Crystal record: Zr6Cr3Ir2Pd (Cmmm)

Zr6Cr3Ir2Pd was built from Zr2CrPt (P4/mmm; itself a constructed crystal) by replacing 66.7% of the Pt by Ir in an ordered pattern, then replacing Pt by Pd.

r2SCAN: meta-GGA DFT (our DFT code), gave the structure
HSE06: hybrid DFT (our DFT code), relaxed for itself
PBEsol: plane-wave DFT (our DFT code), relaxed for itself
SevenNet-0: machine-learned potential, relaxed for itself

Computing times, on virtual CPUs of a shared AMD EPYC server
Method | k-points | One run
r2SCAN (our DFT code) | 7×5×7 | 1.8 min on 2 CPUs
PBEsol (our DFT code) | 7×5×7 | 2 min on 1 CPU
TM (VASP) | 7×5×7 | not given
r2SCAN+rVV10 (our DFT code) | 7×5×7 | 85 s on 2 CPUs
HSE06 (our DFT code) | 7×5×7 | 2 min on 16 CPUs
SevenNet-0 | n/a | under 1 s on 1 CPU
PBEsol+DMFT (w2dynamics) | 8×6×8 | not given
One run is the wall time to compute the 12-atom cell from scratch, at fixed geometry with those k-points, plus any analysis of its bands, orbitals and charges, which differs between methods. DMFT's k-points and times are for primitive cells, which can have fewer atoms, and one run covers its bands and all the iterations of its loop.

r2SCAN tends to overstate a metal's moments. HSE06 tends to make a metal's bands too wide and its moments too large, so a GGA is often nearer to measurement. The density of states is a broadened average over interpolated bands, and can be 20% or more from the value at the Fermi level itself. The spins were started parallel, and another order may lie lower.

data_Zr6Cr3Ir2Pd
_symmetry_space_group_name_H-M 'Cmmm'
_symmetry_Int_Tables_number 65
_cell_length_a 4.647
_cell_length_b 13.922
_cell_length_c 6.572
_cell_angle_alpha 90
_cell_angle_beta 90
_cell_angle_gamma 90
loop_
_atom_site_label
_atom_site_fract_x
_atom_site_fract_y
_atom_site_fract_z
Cr1 0 0.1654 0
Cr2 0 0.5 0
Zr1 0 0.3315 0.2485
Zr2 0 0 0.2486
Ir1 0 0.1661 0.5
Pd1 0 0.5 0.5

Property | r2SCAN | HSE06 | PBEsol | SevenNet-0
Formation energy (eV/atom) | −0.366 | −0.334 | −0.344 | −0.448
Spin moment per atom (μB) | 0.27 | 0.33 | 0.18 | n/a
Volume per atom (Å³) | 17.72 | 17.93 | 16.92 | 17.51
Bulk modulus (GPa) | n/a | n/a | 167 | 206
Density of states within 0.4 eV of E_F (states/eV per atom) | 0.67 | 0.53 | 0.81 | n/a
Shear modulus (GPa) | n/a | n/a | 63 | 51

It has no band gap in r2SCAN, and the states at the Fermi level are mainly Zr d and Cr d. It has none in HSE06 either. OFR2 in the program VASP has no result, as it failed a test of convergence. Dynamical mean-field theory (PBEsol+DMFT in w2dynamics; U = 4.5 eV and J = 0.7 eV on Cr d; U = 5.1 eV and J = 0.7 eV on Pd d) describes the paramagnet at 600 K. Such results depend on U and J. The paramagnet is a metal whose quasiparticles are damped, so its mass enhancement is rough. It has a mass enhancement of 1.8 and unscreened d moments of up to 1.4 μB.

At 0 K, r2SCAN finds no imaginary vibration at the zone centre.